Relaxed structures from a DFT study of these cases:
- a Si dangling bond (backed by three O) with added NH2 near the interface of SiO2 on Si(001)
- a Si dangling bond (backed by three O) near the interface of SiO2 on Si(001)

They can include metastable forms and reference structures, such as a clean host or a free molecule. Learned potentials proposed many of the starting structures, and made any amorphous part.

A periodic cell (H7NO86Si166), relaxed in r2SCAN:
260
Lattice="12.1738 0 0 0 12.1738 0 -0.3008 0.1299 29.8115" pbc="T T T"
O 0.976 8.33 -0.001
O 5.981 6.073 0.099
Si 9.37 11.254 0.105
O 3.819 1.393 0.208
Si 2.47 8.956 0.402
Si 2.269 0.926 0.535
O 10.427 10.092 0.471
Si 4.492 5.555 0.635
Si 11.739 7.68 0.632
Si 7.124 10.571 0.622
Si 5.298 1.925 0.694
Si 11.916 3.914 0.727
Si 7.469 6.62 0.668
Si 9.568 3.287 0.889
O 9.888 0.307 1.009
Si 2.33 10.987 1.68
Si 3.527 7.344 1.82
Si 6.122 0.083 1.919
Si 1.123 2.438 1.943
Si 7.211 8.594 1.927
Si 10.915 9.437 1.918
Si 8.421 4.968 2.031
Si 12.111 5.871 1.982
Si 4.829 3.74 2.067
Si 9.67 1.398 2.214
Si 4.181 11.566 3.144
Si 5.333 8.015 3.237
Si 0.521 10.423 3.161
Si 2.925 3.145 3.311
Si 1.773 6.646 3.257
Si 9.047 9.099 3.326
Si 7.811 0.694 3.43
Si 11.589 1.788 3.445
Si 6.65 4.289 3.407
Si 10.254 5.56 3.383
Si 1.13 8.555 4.54
Si 3.551 1.226 4.559
Si 5.998 6.185 4.639
Si 4.757 9.809 4.626
Si 10.881 3.684 4.691
Si 2.37 4.922 4.72
Si 8.447 10.967 4.666
Si -0.043 12.115 4.72
Si 7.21 2.487 4.785
Si 9.657 7.349 4.756
Si 1.784 0.616 6.016
Si 5.335 1.841 6.018
Si 0.525 4.312 6.044
Si 4.206 5.535 6.037
Si 11.526 7.978 6.016
Si 2.934 9.163 5.97
Si 6.599 10.375 6.009
Si 10.265 11.563 6.044
Si 9.069 3.079 6.076
Si 7.805 6.743 6.056
Si 9.671 1.235 7.396
Si 1.145 2.461 7.367
Si 4.779 3.683 7.379
Si 8.431 4.91 7.41
Si -0.071 6.142 7.389
Si 3.569 7.361 7.376
Si 7.207 8.566 7.407
Si 10.881 9.762 7.416
Si 2.36 10.972 7.379
Si 5.988 12.201 7.377
Si 7.824 0.645 8.732
Si 11.495 1.864 8.742
Si 2.958 3.086 8.738
Si 10.271 5.53 8.747
Si 1.754 6.734 8.746
Si 4.174 11.58 8.747
Si 6.601 4.28 8.756
Si 5.389 7.947 8.765
Si 9.044 9.152 8.77
Si 0.532 10.401 8.756
Si -0.076 0.06 10.117
Si 3.562 1.253 10.091
Si 7.232 2.466 10.112
Si 10.896 3.699 10.104
Si 2.372 4.907 10.111
Si 5.986 6.101 10.13
Si 9.637 7.312 10.135
Si 1.123 8.556 10.092
Si 4.785 9.773 10.117
Si 8.434 11.004 10.099
Si 5.392 1.853 11.446
Si 2.947 9.146 11.443
Si 1.745 0.669 11.481
Si 9.059 3.112 11.466
Si 0.565 4.285 11.47
Si 4.169 5.503 11.519
Si 7.812 6.687 11.507
Si 11.478 7.935 11.458
Si 6.609 10.403 11.464
Si 10.256 11.633 11.455
Si 5.995 0.057 12.83
Si 9.675 1.305 12.82
Si 4.806 3.647 12.849
Si -0.037 6.109 12.81
Si 7.186 8.555 12.792
Si 10.828 9.776 12.77
Si 2.33 10.969 12.77
Si 1.184 2.492 12.891
Si 8.44 4.874 12.919
Si 3.531 7.355 12.854
Si 8.988 9.205 14.125
Si 0.496 10.336 14.093
Si 4.139 11.56 14.134
Si 7.827 0.755 14.166
Si 11.49 1.914 14.208
Si 10.349 5.524 14.186
Si 1.734 6.702 14.249
Si 5.37 7.986 14.171
Si 3.049 3.021 14.286
Si 6.575 4.234 14.285
Si 9.716 7.411 15.447
Si 8.366 11.073 15.443
Si -0.106 12.169 15.421
Si 5.971 6.172 15.5
Si 3.594 1.113 15.628
Si 10.914 3.723 15.631
Si 2.506 4.899 15.603
Si 1.047 8.551 15.555
Si 4.772 9.791 15.556
Si 7.146 2.399 15.755
Si 7.938 6.6 16.664
Si 10.278 11.446 16.728
Si 1.775 0.119 16.801
Si 2.825 9.356 16.817
Si 6.437 10.937 16.788
Si 8.885 3.562 16.893
Si 0.674 4.331 16.913
Si 11.254 8.47 16.896
Si 5.534 1.057 17.011
Si 4.303 5.575 17.031
O 8.286 5.072 17.142
O 10.744 9.969 17.269
O 2.305 10.827 17.306
O 0.403 5.787 17.594
H 4.796 4.346 17.722
H 10.034 0.159 17.898
O 7.841 7.631 17.926
O 1.28 0.759 18.222
O 1.019 3.345 18.171
O 3.057 8.415 18.151
O 6.886 10.17 18.184
O 9.235 3.109 18.431
O 11.361 7.853 18.408
Si 4.135 7.308 18.666
Si 11.715 6.346 18.839
Si 7.021 8.687 18.827
Si 1.583 2.112 19.045
O 10.371 5.476 18.979
O 5.527 8.091 18.969
Si 4.586 1.357 19.209
O 3.192 2.234 19.229
Si 9.667 4.161 19.597
H 1.464 11.188 19.736
O 4.26 12.037 19.783
O 5.612 2.13 20.2
O 0.422 6.307 20.175
O 3.708 6.738 20.152
O 7.822 8.825 20.22
O 0.784 2.009 20.448
O 8.394 4.661 20.429
O 10.753 3.435 20.511
N 1.957 10.816 20.528
O 6.066 5.747 20.801
H 1.444 10.122 21.047
Si 3.436 11.382 21.049
O 10.594 0.883 21.127
O 8.007 1.492 21.066
H 2.413 7.937 21.102
O 8.714 11.16 21.119
Si 11.535 2.212 21.187
Si 4.705 6.382 21.407
Si 6.555 2.038 21.511
Si 7.264 4.941 21.524
Si 8.13 9.711 21.54
Si 9.111 0.456 21.639
Si 0.54 6.911 21.664
O 4.241 10.154 21.735
O 1.708 8.025 21.756
O 6.724 3.531 22.113
O 11.326 7.624 22.06
O 3.363 0.379 22.181
O 5.061 7.728 22.213
O 4.007 5.264 22.34
O 6.75 9.823 22.359
O 9.229 9.049 22.501
O 5.884 1.08 22.641
O 0.798 5.649 22.639
Si 5.251 9.285 22.619
O 11.774 2.654 22.725
O 7.777 5.85 22.765
Si 4.348 1.139 23.194
O 3.923 2.695 23.163
O 9.974 4.583 23.205
Si 10.402 8.234 23.223
O 9.03 0.547 23.256
Si 3.89 4.236 23.587
Si 11 3.516 23.856
Si 8.953 5.657 23.861
O 9.733 7.048 24.108
Si 1.088 5.294 24.182
O 11.306 9.144 24.219
O 4.995 9.438 24.22
O 2.468 4.489 24.301
O 11.296 0.238 24.456
Si 9.847 0.938 24.585
O 4.251 0.454 24.668
O -0.087 4.322 24.743
O 5.058 4.514 24.683
O 10.095 2.526 24.753
O 1.15 6.664 25.02
O 1.701 11.993 24.951
O 4.809 7.052 25.138
O 8.385 5.114 25.263
Si 5.445 8.502 25.466
O 7.072 8.48 25.611
Si 0.226 12.159 25.596
Si 3.094 12.274 25.744
Si 11.19 9.377 25.829
O 9.059 0.443 25.883
Si 4.952 5.619 25.863
O 9.597 9.425 26.086
O -0.236 10.752 26.293
Si 1.128 7.373 26.471
O 2.273 8.517 26.497
O 0.319 1.319 26.556
O 11.874 8.134 26.631
Si 8.084 9.261 26.616
O 2.916 1.389 26.722
Si 7.752 5.075 26.742
O 3.322 11 26.709
O 3.681 5.247 26.768
O 6.284 5.745 26.759
O 7.461 10.747 26.809
O 4.83 8.966 26.896
O 7.464 3.551 27.179
Si 8.279 12.094 27.174
Si 3.332 9.479 27.251
Si 1.564 1.924 27.448
O 1.756 3.544 27.611
O 1.387 6.203 27.583
O 7.269 1.032 27.75
Si 2.48 5.003 27.809
O 8.739 5.875 27.755
O 8.186 8.476 28.024
Si 7.287 2.513 28.397
O 9.329 11.733 28.351
Si 8.747 7.151 28.789
O 3.019 9.395 28.839
O 1.277 1.206 28.876
H -0.157 4.285 29.13
O 5.895 2.613 29.235
H 6.036 10.485 29.191
O 8.564 2.792 29.343
O 3.16 5.155 29.275
O 10.277 7.419 29.32

A periodic cell (H7NO86Si166), relaxed in r2SCAN:
260
Lattice="12.1738 0 0 0 12.1738 0 -0.3008 0.1299 29.8115" pbc="T T T"
O 0.976 8.334 -0.001
O 5.977 6.078 0.096
Si 9.367 11.256 0.105
O 3.816 1.396 0.205
Si 2.47 8.958 0.405
Si 2.267 0.929 0.535
O 10.426 10.096 0.475
Si 4.489 5.558 0.633
Si 11.737 7.685 0.63
Si 7.122 10.573 0.622
Si 5.296 1.929 0.689
Si 11.914 3.917 0.726
Si 7.466 6.625 0.664
Si 9.566 3.291 0.888
O 9.884 0.312 1.006
Si 2.328 10.99 1.681
Si 3.524 7.346 1.821
Si 6.119 0.087 1.917
Si 1.121 2.442 1.942
Si 7.208 8.597 1.926
Si 10.914 9.439 1.92
Si 8.418 4.974 2.028
Si 12.108 5.875 1.98
Si 4.828 3.743 2.064
Si 9.667 1.402 2.213
Si 4.179 11.57 3.143
Si 5.33 8.018 3.237
Si 0.519 10.427 3.162
Si 2.924 3.149 3.309
Si 1.77 6.649 3.257
Si 9.044 9.102 3.326
Si 7.808 0.697 3.428
Si 11.586 1.791 3.444
Si 6.648 4.293 3.405
Si 10.251 5.564 3.381
Si 1.127 8.558 4.54
Si 3.548 1.23 4.558
Si 5.995 6.188 4.638
Si 4.755 9.813 4.625
Si 10.878 3.688 4.688
Si 2.367 4.925 4.719
Si 8.444 10.97 4.665
Si -0.046 12.12 4.72
Si 7.207 2.49 4.783
Si 9.654 7.352 4.755
Si 1.781 0.62 6.015
Si 5.333 1.845 6.017
Si 0.522 4.316 6.043
Si 4.203 5.54 6.036
Si 11.523 7.981 6.016
Si 2.931 9.167 5.969
Si 6.596 10.379 6.008
Si 10.261 11.567 6.043
Si 9.066 3.082 6.074
Si 7.802 6.746 6.056
Si 5.985 0.032 7.376
Si 9.668 1.239 7.395
Si 1.142 2.465 7.365
Si 4.776 3.687 7.379
Si 8.428 4.913 7.409
Si -0.074 6.145 7.388
Si 3.567 7.365 7.375
Si 7.204 8.57 7.406
Si 10.877 9.766 7.415
Si 2.357 10.977 7.378
Si 7.82 0.651 8.732
Si 11.492 1.869 8.74
Si 2.955 3.091 8.737
Si 10.267 5.533 8.745
Si 1.752 6.737 8.745
Si 4.17 11.585 8.746
Si 6.598 4.284 8.756
Si 5.387 7.951 8.766
Si 9.04 9.156 8.77
Si 0.528 10.405 8.755
Si -0.08 0.065 10.115
Si 3.559 1.258 10.09
Si 7.228 2.471 10.113
Si 10.893 3.704 10.103
Si 2.369 4.911 10.111
Si 5.983 6.105 10.131
Si 9.632 7.316 10.133
Si 1.119 8.56 10.09
Si 4.782 9.778 10.116
Si 8.43 11.01 10.099
Si 5.386 1.859 11.447
Si 2.944 9.148 11.441
Si 1.741 0.674 11.479
Si 9.057 3.117 11.465
Si 0.561 4.291 11.47
Si 4.166 5.506 11.521
Si 7.809 6.692 11.508
Si 11.473 7.938 11.454
Si 6.606 10.41 11.463
Si 10.252 11.641 11.455
Si 5.992 0.065 12.831
Si 9.672 1.312 12.822
Si -0.042 6.115 12.809
Si 7.18 8.562 12.79
Si 10.823 9.779 12.764
Si 2.327 10.973 12.764
Si 1.181 2.497 12.888
Si 4.802 3.65 12.855
Si 8.44 4.878 12.919
Si 3.527 7.358 12.855
Si 8.983 9.212 14.121
Si 0.493 10.336 14.082
Si 4.134 11.562 14.13
Si 7.822 0.767 14.169
Si 11.489 1.923 14.208
Si 10.347 5.531 14.189
Si 1.729 6.705 14.249
Si 5.367 7.99 14.171
Si 3.04 3.024 14.289
Si 6.575 4.238 14.286
Si 9.71 7.421 15.445
Si 8.36 11.079 15.439
Si -0.109 12.168 15.406
Si 5.972 6.176 15.496
Si 3.584 1.109 15.627
Si 10.918 3.732 15.638
Si 2.497 4.903 15.608
Si 1.042 8.557 15.552
Si 4.766 9.796 15.556
Si 7.149 2.411 15.766
Si 7.933 6.614 16.666
Si 10.274 11.458 16.717
Si 1.761 0.115 16.797
Si 2.818 9.362 16.819
Si 6.433 10.941 16.784
Si 8.894 3.582 16.903
Si 0.672 4.344 16.937
Si 11.247 8.482 16.89
Si 5.528 1.056 17.003
Si 4.295 5.596 17.018
O 8.302 5.094 17.155
O 10.74 9.983 17.26
O 2.287 10.826 17.341
O 0.394 5.802 17.608
H 4.782 4.37 17.721
H 10.034 0.176 17.883
O 7.826 7.648 17.924
O 1.241 0.778 18.195
O 1.016 3.367 18.204
O 3.043 8.441 18.169
O 6.877 10.184 18.186
O 9.265 3.143 18.439
O 11.356 7.878 18.403
Si 4.118 7.313 18.665
Si 7.003 8.698 18.829
Si 11.742 6.387 18.868
Si 1.568 2.105 19.044
O 5.507 8.108 18.966
O 10.402 5.514 19.054
Si 4.578 1.337 19.198
O 3.179 2.201 19.229
Si 9.683 4.185 19.619
H 1.75 10.639 19.667
O 4.26 12.012 19.786
O 3.719 6.661 20.104
O 5.601 2.113 20.189
O 0.5 6.419 20.165
O 7.807 8.838 20.221
O 8.397 4.652 20.447
O 0.777 1.969 20.453
O 10.765 3.434 20.52
N 1.915 10.778 20.657
O 6.064 5.739 20.803
H 1.134 11.294 21.041
O 10.588 0.877 21.14
O 7.993 1.485 21.068
O 8.704 11.161 21.142
Si 3.462 11.38 21.073
Si 11.532 2.207 21.193
Si 4.681 6.37 21.382
H 1.804 8.932 21.447
Si 6.538 2.031 21.504
Si 7.253 4.935 21.53
Si 8.136 9.701 21.55
Si 9.099 0.46 21.652
Si 0.621 7 21.669
O 4.32 10.167 21.692
O 1.814 8.053 21.878
O 11.353 7.644 22.027
O 6.707 3.52 22.111
O 3.314 0.356 22.206
O 5.061 7.715 22.186
O 4.008 5.25 22.333
O 6.778 9.783 22.405
O 9.256 9.043 22.485
O 5.849 1.063 22.62
O 0.874 5.713 22.616
Si 5.266 9.256 22.61
O 11.787 2.646 22.728
O 7.768 5.837 22.777
Si 4.326 1.134 23.199
O 3.9 2.685 23.161
O 9.963 4.561 23.187
Si 10.429 8.226 23.201
O 9.024 0.576 23.267
Si 3.888 4.233 23.581
Si 11.011 3.523 23.849
Si 8.962 5.649 23.851
O 9.761 7.032 24.078
Si 1.11 5.328 24.159
O 11.318 9.137 24.213
O 4.971 9.42 24.204
O 2.472 4.495 24.305
O 11.296 0.233 24.452
Si 9.856 0.952 24.593
O 4.243 0.448 24.671
O -0.082 4.365 24.703
O 5.059 4.499 24.678
O 10.128 2.534 24.77
O 1.167 6.683 25.02
O 1.697 11.985 24.957
O 4.802 7.04 25.139
O 8.411 5.117 25.266
Si 5.432 8.495 25.456
O 7.06 8.482 25.6
Si 0.22 12.152 25.601
Si 11.186 9.368 25.822
Si 3.089 12.272 25.753
O 9.068 0.457 25.891
Si 4.954 5.605 25.858
O 9.59 9.416 26.066
O -0.246 10.745 26.293
Si 1.128 7.378 26.474
O 2.262 8.532 26.51
O 0.314 1.313 26.557
O 11.867 8.128 26.631
Si 8.078 9.26 26.602
O 2.909 1.393 26.72
Si 7.762 5.071 26.738
O 6.292 5.738 26.745
O 3.322 11.006 26.724
O 3.69 5.232 26.773
O 7.465 10.749 26.796
O 4.824 8.966 26.887
O 7.472 3.546 27.172
Si 8.28 12.095 27.174
Si 3.332 9.482 27.258
Si 1.558 1.925 27.449
O 1.748 3.545 27.611
O 1.393 6.204 27.58
O 7.269 1.03 27.753
Si 2.481 5.001 27.807
O 8.74 5.872 27.759
O 8.183 8.474 28.01
Si 7.288 2.514 28.394
O 9.327 11.728 28.351
Si 8.744 7.155 28.784
O 3.028 9.395 28.848
O 1.273 1.206 28.876
H -0.16 4.288 29.129
O 5.893 2.616 29.23
H 6.036 10.487 29.189
O 8.561 2.794 29.344
O 3.156 5.155 29.275
O 10.273 7.427 29.319

A periodic cell (H7NO86Si166), relaxed in r2SCAN:
260
Lattice="12.1738 0 0 0 12.1738 0 -0.3008 0.1299 29.8115" pbc="T T T"
O 0.974 8.324 0.001
O 5.979 6.067 0.101
Si 9.367 11.248 0.107
O 3.816 1.387 0.21
Si 2.468 8.95 0.404
Si 2.266 0.92 0.538
O 10.424 10.086 0.473
Si 4.49 5.549 0.637
Si 11.736 7.674 0.634
Si 7.122 10.565 0.625
Si 5.295 1.919 0.696
Si 11.914 3.908 0.729
Si 7.466 6.614 0.671
Si 9.566 3.281 0.891
O 9.886 0.301 1.012
Si 2.328 10.981 1.682
Si 3.524 7.338 1.822
Si 6.119 0.077 1.921
Si 1.12 2.432 1.946
Si 7.209 8.588 1.929
Si 10.913 9.431 1.92
Si 8.419 4.963 2.034
Si 12.108 5.865 1.984
Si 4.827 3.734 2.069
Si 9.667 1.392 2.217
Si 4.179 11.56 3.146
Si 5.33 8.009 3.239
Si 0.518 10.417 3.163
Si 2.923 3.14 3.313
Si 1.771 6.64 3.259
Si 9.044 9.093 3.328
Si 7.809 0.688 3.432
Si 11.586 1.782 3.448
Si 6.647 4.283 3.41
Si 10.252 5.554 3.386
Si 1.127 8.549 4.542
Si 3.548 1.22 4.561
Si 5.995 6.179 4.641
Si 4.755 9.803 4.628
Si 10.879 3.678 4.693
Si 2.368 4.916 4.722
Si 8.444 10.961 4.668
Si -0.046 12.11 4.722
Si 7.207 2.481 4.788
Si 9.654 7.343 4.758
Si 1.782 0.61 6.018
Si 5.333 1.835 6.02
Si 0.522 4.307 6.047
Si 4.203 5.53 6.039
Si 11.523 7.972 6.018
Si 2.931 9.157 5.972
Si 6.596 10.369 6.011
Si 10.262 11.557 6.046
Si 9.066 3.073 6.079
Si 7.802 6.737 6.058
Si 9.669 1.229 7.398
Si 1.143 2.455 7.369
Si 4.776 3.677 7.382
Si 8.429 4.904 7.413
Si -0.074 6.136 7.391
Si 3.566 7.355 7.378
Si 7.204 8.56 7.409
Si 10.878 9.756 7.418
Si 2.357 10.966 7.381
Si 5.985 12.195 7.379
Si 7.821 0.639 8.734
Si 11.493 1.858 8.744
Si 2.955 3.08 8.741
Si 10.269 5.524 8.749
Si 1.751 6.728 8.748
Si 4.171 11.574 8.749
Si 6.599 4.274 8.758
Si 5.386 7.941 8.767
Si 9.041 9.146 8.772
Si 0.529 10.395 8.758
Si -0.078 0.054 10.119
Si 3.56 1.247 10.093
Si 7.229 2.46 10.114
Si 10.893 3.693 10.107
Si 2.369 4.901 10.113
Si 5.983 6.095 10.132
Si 9.634 7.307 10.137
Si 1.12 8.55 10.094
Si 4.782 9.767 10.119
Si 8.431 10.998 10.102
Si 5.389 1.847 11.448
Si 2.944 9.14 11.446
Si 1.743 0.663 11.483
Si 9.057 3.106 11.468
Si 0.562 4.279 11.473
Si 4.166 5.497 11.521
Si 7.81 6.681 11.509
Si 11.475 7.929 11.46
Si 6.607 10.397 11.466
Si 10.253 11.627 11.457
Si 9.672 1.299 12.822
Si -0.04 6.103 12.812
Si 7.183 8.549 12.794
Si 10.826 9.77 12.773
Si 2.328 10.963 12.773
Si 5.992 12.225 12.832
Si 1.181 2.486 12.893
Si 4.804 3.64 12.851
Si 8.437 4.868 12.921
Si 3.528 7.349 12.857
Si 8.985 9.199 14.128
Si 0.493 10.33 14.095
Si 4.137 11.554 14.136
Si 7.824 0.749 14.168
Si 11.487 1.907 14.21
Si 10.346 5.518 14.188
Si 5.368 7.98 14.174
Si 3.047 3.015 14.288
Si 6.572 4.228 14.287
Si 1.732 6.696 14.251
Si 9.714 7.404 15.449
Si 8.364 11.067 15.446
Si -0.108 12.163 15.424
Si 5.969 6.166 15.503
Si 3.591 1.106 15.63
Si 10.911 3.717 15.633
Si 2.504 4.893 15.605
Si 1.045 8.545 15.558
Si 4.77 9.785 15.558
Si 7.143 2.393 15.757
Si 7.936 6.593 16.666
Si 10.276 11.439 16.731
Si 1.774 0.112 16.803
Si 2.823 9.35 16.819
Si 6.435 10.93 16.79
Si 8.883 3.555 16.895
Si 0.672 4.324 16.915
Si 11.252 8.463 16.898
Si 5.531 1.051 17.013
Si 4.301 5.569 17.034
O 8.284 5.065 17.144
O 10.741 9.962 17.271
O 2.302 10.82 17.309
O 0.4 5.78 17.596
H 4.795 4.34 17.725
H 10.033 0.151 17.901
O 7.839 7.625 17.928
O 1.279 0.753 18.225
O 1.016 3.338 18.172
O 3.055 8.408 18.153
O 6.884 10.164 18.186
O 9.232 3.102 18.433
O 11.358 7.846 18.41
Si 4.133 7.302 18.668
Si 11.711 6.338 18.84
Si 7.019 8.68 18.829
Si 1.581 2.106 19.048
O 10.368 5.468 18.98
O 5.525 8.084 18.972
Si 4.584 1.351 19.212
O 3.19 2.228 19.231
Si 9.664 4.154 19.599
H 1.46 11.178 19.738
O 4.257 12.031 19.786
O 5.611 2.124 20.202
O 0.417 6.298 20.177
O 3.706 6.734 20.155
O 7.82 8.819 20.222
O 8.391 4.654 20.43
O 0.782 2.004 20.45
O 10.751 3.429 20.513
N 1.953 10.811 20.533
O 6.063 5.739 20.803
H 1.449 10.105 21.043
O 10.592 0.877 21.129
O 8.005 1.485 21.068
H 2.411 7.92 21.1
O 8.714 11.153 21.121
Si 3.432 11.376 21.051
Si 11.533 2.206 21.189
Si 4.703 6.376 21.41
Si 6.553 2.031 21.513
Si 7.262 4.934 21.526
Si 8.128 9.705 21.542
Si 9.109 0.45 21.641
Si 0.536 6.904 21.665
O 4.237 10.147 21.738
O 1.705 8.018 21.752
O 6.722 3.525 22.115
O 11.323 7.619 22.062
O 3.36 0.373 22.184
O 5.062 7.723 22.215
O 4.004 5.261 22.344
O 6.748 9.82 22.36
O 9.226 9.042 22.504
O 5.881 1.073 22.642
O 0.796 5.644 22.641
Si 5.249 9.28 22.62
O 11.772 2.648 22.727
O 7.775 5.844 22.766
Si 4.346 1.133 23.195
O 3.922 2.689 23.162
O 9.971 4.576 23.207
Si 10.399 8.228 23.225
O 9.027 0.54 23.257
Si 3.888 4.23 23.589
Si 10.998 3.509 23.858
Si 8.951 5.651 23.863
O 9.731 7.041 24.11
Si 1.086 5.288 24.184
O 11.303 9.137 24.221
O 4.994 9.432 24.222
O 2.465 4.481 24.303
O 11.294 0.232 24.458
Si 9.845 0.932 24.587
O 4.249 0.449 24.67
O -0.09 4.316 24.745
O 5.055 4.507 24.685
O 10.092 2.519 24.755
O 1.149 6.658 25.023
O 1.699 11.988 24.953
O 4.808 7.046 25.139
O 8.381 5.109 25.265
Si 5.443 8.496 25.468
O 7.07 8.473 25.614
Si 0.223 12.153 25.599
Si 3.092 12.268 25.747
Si 11.188 9.371 25.831
O 9.056 0.437 25.884
Si 4.949 5.612 25.865
O 9.595 9.419 26.088
O -0.238 10.745 26.295
Si 1.126 7.367 26.474
O 2.271 8.511 26.5
O 0.317 1.313 26.558
O 11.872 8.128 26.633
Si 8.082 9.255 26.619
O 2.913 1.383 26.724
Si 7.75 5.069 26.744
O 3.32 10.994 26.711
O 3.677 5.242 26.769
O 6.28 5.738 26.761
O 7.459 10.741 26.812
O 4.827 8.96 26.898
O 7.462 3.545 27.181
Si 8.276 12.088 27.177
Si 3.33 9.473 27.253
Si 1.562 1.918 27.451
O 1.753 3.538 27.613
O 1.384 6.197 27.585
O 7.267 1.026 27.752
Si 2.477 4.997 27.811
O 8.737 5.869 27.756
O 8.184 8.47 28.026
Si 7.285 2.507 28.399
O 9.326 11.727 28.354
Si 8.745 7.145 28.791
O 3.017 9.389 28.841
O 1.274 1.2 28.878
H -0.16 4.279 29.132
O 5.892 2.607 29.237
H 6.034 10.479 29.193
O 8.561 2.785 29.346
O 3.158 5.149 29.276
O 10.275 7.412 29.323
